Relaxed structures: Fm-3m MgO(100) on Pbam PbZrO3(001)

8 cells of MgO(100) on 1 of PbZrO3(001), with [011] along [100]; the film is strained by −0.3% and −0.6% in the plane and +0.5% along its normal. The learned potential PET-MAD placed the film on the substrate, for up to three pairs of terminations. DFT then relaxed up to 6 Å on each side of the interface, with the rest of the substrate held and the rest of the film rigid, and the same atoms of each slab alone.

The strained slab of Fm-3m MgO(100) alone (72 Mg and 72 O atoms), relaxed in r2SCAN+rVV10:
144
Lattice="5.8805 0 0 0 11.8044 0 0 0 30.24" pbc="T T F"
Mg 2.912 0.003 6.714
Mg 5.853 0.003 6.714
O 1.442 1.479 6.674
O 4.383 1.479 6.674
Mg 2.912 2.954 6.714
Mg 5.853 2.954 6.714
O 1.442 4.43 6.674
O 4.383 4.43 6.674
Mg 2.912 5.905 6.714
Mg 5.853 5.905 6.714
O 1.442 7.381 6.674
O 4.383 7.381 6.674
Mg 2.912 8.856 6.714
Mg 5.853 8.856 6.714
O 1.442 10.332 6.674
O 4.383 10.332 6.674
O 2.913 0.003 8.807
O 5.853 0.003 8.807
Mg 1.442 1.479 8.8
Mg 4.383 1.479 8.8
O 2.913 2.954 8.807
O 5.853 2.954 8.807
Mg 1.442 4.43 8.8
Mg 4.383 4.43 8.8
O 2.913 5.905 8.807
O 5.853 5.905 8.807
Mg 1.442 7.381 8.8
Mg 4.383 7.381 8.8
O 2.913 8.856 8.807
O 5.853 8.856 8.807
Mg 1.442 10.332 8.8
Mg 4.383 10.332 8.8
Mg 2.913 0.003 10.912
Mg 5.853 0.003 10.912
O 1.442 1.479 10.911
O 4.383 1.479 10.911
Mg 2.913 2.954 10.912
Mg 5.853 2.954 10.912
O 1.442 4.43 10.911
O 4.383 4.43 10.911
Mg 2.913 5.905 10.912
Mg 5.853 5.905 10.912
O 1.442 7.381 10.911
O 4.383 7.381 10.911
Mg 2.913 8.856 10.912
Mg 5.853 8.856 10.912
O 1.442 10.332 10.911
O 4.383 10.332 10.911
O 2.913 0.003 13.018
O 5.853 0.003 13.018
Mg 1.443 1.479 13.018
Mg 4.383 1.479 13.018
O 2.913 2.954 13.018
O 5.853 2.954 13.018
Mg 1.443 4.43 13.018
Mg 4.383 4.43 13.018
O 2.913 5.905 13.018
O 5.853 5.905 13.018
Mg 1.443 7.381 13.018
Mg 4.383 7.381 13.018
O 2.913 8.856 13.018
O 5.853 8.856 13.018
Mg 1.443 10.332 13.018
Mg 4.383 10.332 13.018
Mg 2.913 0.003 15.12
Mg 5.853 0.003 15.12
O 1.443 1.479 15.12
O 4.383 1.479 15.12
Mg 2.913 2.954 15.12
Mg 5.853 2.954 15.12
O 1.443 4.43 15.12
O 4.383 4.43 15.12
Mg 2.913 5.905 15.12
Mg 5.853 5.905 15.12
O 1.443 7.381 15.12
O 4.383 7.381 15.12
Mg 2.913 8.856 15.12
Mg 5.853 8.856 15.12
O 1.443 10.332 15.12
O 4.383 10.332 15.12
O 2.913 0.003 17.223
O 5.853 0.003 17.223
Mg 1.443 1.479 17.223
Mg 4.383 1.479 17.223
O 2.913 2.954 17.223
O 5.853 2.954 17.223
Mg 1.443 4.43 17.223
Mg 4.383 4.43 17.223
O 2.913 5.905 17.223
O 5.853 5.905 17.223
Mg 1.443 7.381 17.223
Mg 4.383 7.381 17.223
O 2.913 8.856 17.223
O 5.853 8.856 17.223
Mg 1.443 10.332 17.223
Mg 4.383 10.332 17.223
Mg 2.911 0.003 19.328
Mg 5.851 0.003 19.328
O 1.441 1.478 19.31
O 4.381 1.478 19.31
Mg 2.911 2.954 19.328
Mg 5.851 2.954 19.328
O 1.441 4.429 19.31
O 4.381 4.429 19.31
Mg 2.911 5.905 19.328
Mg 5.851 5.905 19.328
O 1.441 7.38 19.31
O 4.381 7.38 19.31
Mg 2.911 8.856 19.328
Mg 5.851 8.856 19.328
O 1.441 10.332 19.31
O 4.381 10.332 19.31
O 2.91 0.003 21.408
O 5.85 0.003 21.408
Mg 1.44 1.479 21.427
Mg 4.38 1.479 21.427
O 2.91 2.954 21.408
O 5.85 2.954 21.408
Mg 1.44 4.43 21.427
Mg 4.38 4.43 21.427
O 2.91 5.905 21.408
O 5.85 5.905 21.408
Mg 1.44 7.381 21.427
Mg 4.38 7.381 21.427
O 2.91 8.856 21.408
O 5.85 8.856 21.408
Mg 1.44 10.332 21.427
Mg 4.38 10.332 21.427
Mg 2.91 0.003 23.521
Mg 5.85 0.003 23.521
O 1.44 1.479 23.535
O 4.381 1.479 23.535
Mg 2.91 2.954 23.521
Mg 5.85 2.954 23.521
O 1.44 4.43 23.535
O 4.381 4.43 23.535
Mg 2.91 5.905 23.521
Mg 5.85 5.905 23.521
O 1.44 7.381 23.535
O 4.381 7.381 23.535
Mg 2.91 8.856 23.521
Mg 5.85 8.856 23.521
O 1.44 10.332 23.535
O 4.381 10.332 23.535

The interface (72 Mg, 144 O, 24 Pb and 24 Zr atoms), relaxed in r2SCAN+rVV10:
264
Lattice="5.8805 0 0 0 11.8044 0 0 0 56" pbc="T T F"
Pb 0.816 1.592 7.033
Pb 3.758 4.315 7.032
O 4.185 7.847 7.337
O 1.24 9.854 7.336
Pb 1.85 7.668 7.375
Pb 4.792 10.034 7.369
O 4.606 2.264 7.499
O 1.671 3.641 7.499
O 0.28 0.316 8.926
O 3.228 5.578 8.931
O 0.258 6.092 9.168
O 3.192 11.617 9.164
Zr 4.489 7.271 9.302
Zr 1.544 10.436 9.301
Zr 4.364 1.495 9.436
Zr 1.427 4.406 9.436
O 2.529 8.52 9.442
O 5.467 9.186 9.441
O 2.973 2.888 9.943
O 0.034 3.013 9.94
O 4.71 1.018 11.445
Pb 1.242 1.542 11.423
Pb 4.179 4.365 11.424
O 1.774 4.884 11.446
O 4.12 7.146 11.366
Pb 1.685 7.46 11.434
Pb 4.629 10.252 11.436
O 1.182 10.557 11.365
O 0.182 2.816 13.207
O 3.122 3.086 13.207
O 2.759 8.718 13.207
O 5.699 8.989 13.207
Zr 4.36 1.469 13.473
Zr 1.42 4.433 13.473
Zr 4.46 7.371 13.473
Zr 1.52 10.335 13.473
O 2.94 0 13.653
O 0 5.902 13.653
O 0 0 13.86
O 2.94 5.902 13.86
Pb 1.189 1.45 15.518
O 4.562 1.858 15.518
O 1.622 4.045 15.518
Pb 4.129 4.452 15.518
Pb 1.752 7.352 15.518
O 4.259 7.76 15.518
O 1.319 9.947 15.518
Pb 4.692 10.354 15.518
O 0 0 17.176
O 2.94 5.902 17.176
O 2.94 0 17.383
O 0 5.902 17.383
Zr 4.36 1.469 17.563
Zr 1.42 4.433 17.563
Zr 4.46 7.371 17.563
Zr 1.52 10.335 17.563
O 0.182 2.816 17.828
O 3.122 3.086 17.828
O 2.759 8.718 17.828
O 5.699 8.989 17.828
O 4.705 1.11 19.614
Pb 1.231 1.52 19.614
Pb 4.172 4.382 19.614
O 1.764 4.792 19.614
O 4.116 7.013 19.614
Pb 1.709 7.422 19.614
Pb 4.649 10.284 19.614
O 1.176 10.694 19.614
O 0.182 2.816 21.4
O 3.122 3.086 21.4
O 2.759 8.718 21.4
O 5.699 8.989 21.4
Zr 4.36 1.469 21.666
Zr 1.42 4.433 21.666
Zr 4.46 7.371 21.666
Zr 1.52 10.335 21.666
O 2.94 0 21.846
O 0 5.902 21.846
O 0 0 22.053
O 2.94 5.902 22.053
Pb 1.189 1.45 23.711
O 4.562 1.858 23.711
O 1.622 4.045 23.711
Pb 4.129 4.452 23.711
Pb 1.752 7.352 23.711
O 4.259 7.76 23.711
O 1.319 9.947 23.711
Pb 4.692 10.354 23.711
O 0 0 25.369
O 2.94 5.902 25.369
O 0.006 5.907 25.615
O 2.947 11.799 25.625
Zr 4.361 1.49 25.747
Zr 1.423 4.417 25.748
Zr 4.459 7.38 25.744
Zr 1.52 10.322 25.743
O 0.2 2.8 26.035
O 3.136 3.099 26.036
O 2.738 8.702 26.036
O 5.675 9.007 26.032
O 4.681 1.143 27.802
O 1.735 4.754 27.804
O 4.139 7.059 27.804
O 1.192 10.649 27.802
Pb 1.22 1.513 27.935
Pb 1.718 7.411 27.928
Pb 4.654 10.298 27.9
Pb 4.159 4.396 27.967
Zr 4.379 1.424 29.81
O 0.055 2.909 29.793
O 3 2.996 29.793
Zr 1.435 4.471 29.811
Zr 4.434 7.346 29.81
O 2.872 8.807 29.804
O 5.817 8.897 29.808
Zr 1.489 10.37 29.809
O 2.935 -0.001 30.001
O 5.88 0.003 30.043
O 2.942 5.897 30.033
O 5.874 5.902 29.998
O 4.409 1.494 32.011
O 1.469 4.408 32.009
O 4.404 7.396 32.011
O 1.464 10.311 32.013
Mg 5.878 0 32.121
Mg 0.006 2.941 32.126
Mg 2.947 2.959 32.124
Mg 2.937 5.902 32.117
Mg 5.876 5.903 32.133
Mg 2.925 8.845 32.124
Mg 5.867 8.862 32.125
Mg 2.936 11.803 32.134
O 1.478 1.487 32.249
O 4.418 4.415 32.247
O 1.455 7.386 32.248
O 4.395 10.319 32.249
O 2.937 0 34.26
O 5.877 0 34.255
Mg 1.47 1.478 34.256
Mg 4.409 1.478 34.284
O 0 2.95 34.264
O 2.94 2.952 34.264
Mg 1.469 4.424 34.284
Mg 4.41 4.425 34.255
O 2.937 5.902 34.254
O 5.877 5.902 34.259
Mg 1.464 7.379 34.255
Mg 4.404 7.38 34.283
O 2.933 8.851 34.264
O 5.873 8.854 34.264
Mg 1.464 10.326 34.283
Mg 4.404 10.326 34.256
Mg 2.937 0 36.371
Mg 5.877 0 36.37
O 1.468 1.475 36.374
O 4.408 1.475 36.37
Mg 2.938 2.951 36.371
Mg 5.878 2.951 36.371
O 1.468 4.427 36.37
O 4.408 4.427 36.374
Mg 2.937 5.902 36.37
Mg 5.877 5.902 36.371
O 1.466 7.377 36.374
O 4.406 7.377 36.37
Mg 2.936 8.853 36.371
Mg 5.876 8.853 36.371
O 1.466 10.329 36.37
O 4.406 10.329 36.374
O 2.937 0 38.477
O 5.877 0 38.477
Mg 1.467 1.475 38.477
Mg 4.407 1.475 38.477
O 2.937 2.951 38.477
O 5.877 2.951 38.477
Mg 1.467 4.426 38.477
Mg 4.407 4.426 38.477
O 2.937 5.902 38.477
O 5.877 5.902 38.477
Mg 1.467 7.378 38.477
Mg 4.407 7.378 38.477
O 2.937 8.853 38.477
O 5.877 8.853 38.477
Mg 1.467 10.329 38.477
Mg 4.407 10.329 38.477
Mg 2.937 0 40.58
Mg 5.877 0 40.58
O 1.467 1.475 40.58
O 4.407 1.475 40.58
Mg 2.937 2.951 40.58
Mg 5.877 2.951 40.58
O 1.467 4.426 40.58
O 4.407 4.426 40.58
Mg 2.937 5.902 40.58
Mg 5.877 5.902 40.58
O 1.467 7.378 40.58
O 4.407 7.378 40.58
Mg 2.937 8.853 40.58
Mg 5.877 8.853 40.58
O 1.467 10.329 40.58
O 4.407 10.329 40.58
O 2.937 0 42.683
O 5.877 0 42.683
Mg 1.467 1.475 42.683
Mg 4.407 1.475 42.683
O 2.937 2.951 42.683
O 5.877 2.951 42.683
Mg 1.467 4.426 42.683
Mg 4.407 4.426 42.683
O 2.937 5.902 42.683
O 5.877 5.902 42.683
Mg 1.467 7.378 42.683
Mg 4.407 7.378 42.683
O 2.937 8.853 42.683
O 5.877 8.853 42.683
Mg 1.467 10.329 42.683
Mg 4.407 10.329 42.683
Mg 2.935 -0.001 44.788
Mg 5.875 -0.001 44.788
O 1.465 1.475 44.77
O 4.405 1.475 44.77
Mg 2.935 2.95 44.788
Mg 5.875 2.95 44.788
O 1.465 4.426 44.77
O 4.405 4.426 44.77
Mg 2.935 5.902 44.788
Mg 5.875 5.902 44.788
O 1.465 7.377 44.77
O 4.405 7.377 44.77
Mg 2.935 8.853 44.788
Mg 5.875 8.853 44.788
O 1.465 10.328 44.77
O 4.405 10.328 44.77
O 2.934 -0.001 46.868
O 5.875 -0.001 46.868
Mg 1.464 1.475 46.887
Mg 4.405 1.475 46.887
O 2.934 2.95 46.868
O 5.875 2.95 46.868
Mg 1.464 4.426 46.887
Mg 4.405 4.426 46.887
O 2.934 5.901 46.868
O 5.875 5.901 46.868
Mg 1.464 7.377 46.887
Mg 4.405 7.377 46.887
O 2.934 8.852 46.868
O 5.875 8.852 46.868
Mg 1.464 10.328 46.887
Mg 4.405 10.328 46.887
Mg 2.934 -0.001 48.98
Mg 5.875 -0.001 48.98
O 1.465 1.475 48.995
O 4.405 1.475 48.995
Mg 2.934 2.95 48.98
Mg 5.875 2.95 48.98
O 1.465 4.426 48.995
O 4.405 4.426 48.995
Mg 2.934 5.902 48.98
Mg 5.875 5.902 48.98
O 1.465 7.377 48.995
O 4.405 7.377 48.995
Mg 2.934 8.853 48.98
Mg 5.875 8.853 48.98
O 1.465 10.328 48.995
O 4.405 10.328 48.995

The interface (72 Mg, 144 O, 24 Pb and 24 Zr atoms), relaxed in r2SCAN+rVV10:
264
Lattice="5.8805 0 0 0 11.8044 0 0 0 56" pbc="T T F"
O 5.832 8.959 6.94
O 0.055 2.835 6.953
O 2.994 3.064 6.954
O 2.888 8.742 6.95
O 2.938 0.002 7.227
O 5.872 5.895 7.233
Zr 4.312 1.585 7.254
Zr 1.372 4.317 7.256
Zr 4.505 7.492 7.254
Zr 1.564 10.216 7.257
O 2.937 5.903 7.537
O 0.001 11.802 7.537
Pb 4.201 4.589 9.049
Pb 1.255 1.322 9.053
Pb 1.68 7.224 9.061
Pb 4.617 10.495 9.068
O 4.401 1.775 9.194
O 1.453 4.12 9.195
O 4.426 7.681 9.195
O 1.484 10.019 9.196
O 0.002 0 10.792
O 2.937 5.905 10.788
O 5.878 5.901 11.13
O 2.945 11.802 11.128
Zr 4.368 1.481 11.271
Zr 1.427 4.426 11.269
Zr 4.452 7.381 11.27
Zr 1.513 10.328 11.27
O 0.182 2.816 11.527
O 3.122 3.086 11.527
O 2.759 8.718 11.527
O 5.699 8.989 11.527
O 4.705 1.11 13.313
Pb 1.231 1.52 13.313
Pb 4.172 4.382 13.313
O 1.764 4.792 13.313
O 4.116 7.013 13.313
Pb 1.709 7.422 13.313
Pb 4.649 10.284 13.313
O 1.176 10.694 13.313
O 0.182 2.816 15.099
O 3.122 3.086 15.099
O 2.759 8.718 15.099
O 5.699 8.989 15.099
Zr 4.36 1.469 15.364
Zr 1.42 4.433 15.364
Zr 4.46 7.371 15.364
Zr 1.52 10.335 15.364
O 2.94 0 15.545
O 0 5.902 15.545
O 0 0 15.752
O 2.94 5.902 15.752
Pb 1.189 1.45 17.41
O 4.562 1.858 17.41
O 1.622 4.045 17.41
Pb 4.129 4.452 17.41
Pb 1.752 7.352 17.41
O 4.259 7.76 17.41
O 1.319 9.947 17.41
Pb 4.692 10.354 17.41
O 0 0 19.067
O 2.94 5.902 19.067
O 2.94 0 19.274
O 0 5.902 19.274
Zr 4.36 1.469 19.455
Zr 1.42 4.433 19.455
Zr 4.46 7.371 19.455
Zr 1.52 10.335 19.455
O 0.182 2.816 19.72
O 3.122 3.086 19.72
O 2.759 8.718 19.72
O 5.699 8.989 19.72
O 4.705 1.11 21.506
Pb 1.231 1.52 21.506
Pb 4.172 4.382 21.506
O 1.764 4.792 21.506
O 4.116 7.013 21.506
Pb 1.709 7.422 21.506
Pb 4.649 10.284 21.506
O 1.176 10.694 21.506
O 0.182 2.816 23.292
O 3.122 3.086 23.292
O 2.759 8.718 23.292
O 5.699 8.989 23.292
Zr 4.36 1.469 23.557
Zr 1.42 4.433 23.557
Zr 4.46 7.371 23.557
Zr 1.52 10.335 23.557
O 2.94 0 23.738
O 0 5.902 23.738
O 0 0 23.945
O 2.94 5.902 23.945
Pb 1.148 1.445 25.547
Pb 4.088 4.46 25.546
O 4.583 1.793 25.61
O 1.642 4.11 25.611
Pb 1.758 7.442 25.626
O 4.249 7.735 25.615
O 1.311 9.969 25.614
Pb 4.7 10.271 25.628
O 0.248 0.204 27.414
O 3.192 5.692 27.419
O 0.239 6.154 27.572
O 3.179 11.553 27.568
Zr 4.304 1.489 27.672
Zr 1.365 4.414 27.672
Zr 4.493 7.409 27.718
Zr 1.553 10.3 27.72
O 2.594 8.516 27.785
O 5.536 9.188 27.785
O 2.917 2.922 27.899
O 5.862 2.975 27.9
Pb 1.067 1.347 29.517
Pb 4.008 4.568 29.516
Pb 1.767 7.221 29.632
Pb 4.713 10.488 29.636
O 4.692 1.083 29.675
O 1.751 4.816 29.676
O 4.094 7.084 29.697
O 1.157 10.621 29.697
Mg 4.399 1.45 31.98
Mg 1.459 4.445 31.978
Mg 4.362 7.358 31.976
Mg 1.422 10.341 31.976
O 0.013 2.933 32.146
O 2.952 2.959 32.149
O 2.909 5.903 32.202
O 5.852 5.901 32.209
O 2.868 8.838 32.179
O 5.808 8.861 32.179
O 2.912 11.798 32.21
O 5.848 11.794 32.202
Mg 1.485 1.481 32.383
Mg 4.425 4.412 32.382
Mg 1.392 7.392 32.417
Mg 4.331 10.305 32.418
O 4.389 1.476 34.337
Mg 5.866 2.942 34.342
Mg 2.925 2.952 34.342
O 1.448 4.418 34.337
Mg 2.912 5.897 34.337
Mg 5.848 5.896 34.349
O 4.372 7.376 34.348
O 1.432 10.322 34.349
Mg 2.908 11.802 34.35
Mg 5.852 11.801 34.338
O 1.451 1.478 34.365
O 4.392 4.416 34.364
O 1.428 7.376 34.383
Mg 2.894 8.844 34.356
Mg 5.835 8.855 34.356
O 4.368 10.322 34.383
Mg 4.384 1.472 36.448
Mg 1.443 4.422 36.448
Mg 1.443 1.473 36.469
O 2.914 2.947 36.457
O 5.855 2.947 36.457
Mg 4.383 4.421 36.469
O 2.91 5.896 36.457
O 5.85 5.896 36.459
Mg 1.437 7.372 36.473
Mg 4.377 7.373 36.451
O 2.905 8.849 36.464
O 5.846 8.85 36.464
Mg 1.437 10.326 36.451
Mg 4.377 10.326 36.473
O 2.91 11.803 36.459
O 5.85 11.803 36.457
O 1.44 1.472 38.567
O 4.38 1.472 38.567
Mg 2.91 2.947 38.567
Mg 5.85 2.947 38.567
O 1.44 4.423 38.567
O 4.38 4.423 38.567
Mg 2.91 5.898 38.567
Mg 5.85 5.898 38.567
O 1.44 7.374 38.567
O 4.38 7.374 38.567
Mg 2.91 8.849 38.567
Mg 5.85 8.849 38.567
O 1.44 10.325 38.567
O 4.38 10.325 38.567
Mg 2.91 11.8 38.567
Mg 5.85 11.8 38.567
Mg 1.44 1.472 40.67
Mg 4.38 1.472 40.67
O 2.91 2.947 40.67
O 5.85 2.947 40.67
Mg 1.44 4.423 40.67
Mg 4.38 4.423 40.67
O 2.91 5.898 40.67
O 5.85 5.898 40.67
Mg 1.44 7.374 40.67
Mg 4.38 7.374 40.67
O 2.91 8.849 40.67
O 5.85 8.849 40.67
Mg 1.44 10.325 40.67
Mg 4.38 10.325 40.67
O 2.91 11.8 40.67
O 5.85 11.8 40.67
O 1.44 1.472 42.772
O 4.38 1.472 42.772
Mg 2.91 2.947 42.772
Mg 5.85 2.947 42.772
O 1.44 4.423 42.772
O 4.38 4.423 42.772
Mg 2.91 5.898 42.772
Mg 5.85 5.898 42.772
O 1.44 7.374 42.772
O 4.38 7.374 42.772
Mg 2.91 8.849 42.772
Mg 5.85 8.849 42.772
O 1.44 10.325 42.772
O 4.38 10.325 42.772
Mg 2.91 11.8 42.772
Mg 5.85 11.8 42.772
Mg 1.438 1.471 44.878
Mg 4.378 1.471 44.878
O 2.908 2.947 44.86
O 5.849 2.947 44.86
Mg 1.438 4.422 44.878
Mg 4.378 4.422 44.878
O 2.908 5.898 44.86
O 5.849 5.898 44.86
Mg 1.438 7.373 44.878
Mg 4.378 7.373 44.878
O 2.908 8.849 44.86
O 5.849 8.849 44.86
Mg 1.438 10.324 44.878
Mg 4.378 10.324 44.878
O 2.908 11.8 44.86
O 5.849 11.8 44.86
O 1.437 1.471 46.958
O 4.377 1.471 46.958
Mg 2.908 2.947 46.977
Mg 5.848 2.947 46.977
O 1.437 4.422 46.958
O 4.377 4.422 46.958
Mg 2.908 5.898 46.977
Mg 5.848 5.898 46.977
O 1.437 7.373 46.958
O 4.377 7.373 46.958
Mg 2.908 8.849 46.977
Mg 5.848 8.849 46.977
O 1.437 10.324 46.958
O 4.377 10.324 46.958
Mg 2.908 11.8 46.977
Mg 5.848 11.8 46.977
Mg 1.437 1.471 49.07
Mg 4.378 1.471 49.07
O 2.908 2.947 49.085
O 5.848 2.947 49.085
Mg 1.437 4.422 49.07
Mg 4.378 4.422 49.07
O 2.908 5.898 49.085
O 5.848 5.898 49.085
Mg 1.437 7.373 49.07
Mg 4.378 7.373 49.07
O 2.908 8.849 49.085
O 5.848 8.849 49.085
Mg 1.437 10.325 49.07
Mg 4.378 10.325 49.07
O 2.908 11.8 49.085
O 5.848 11.8 49.085
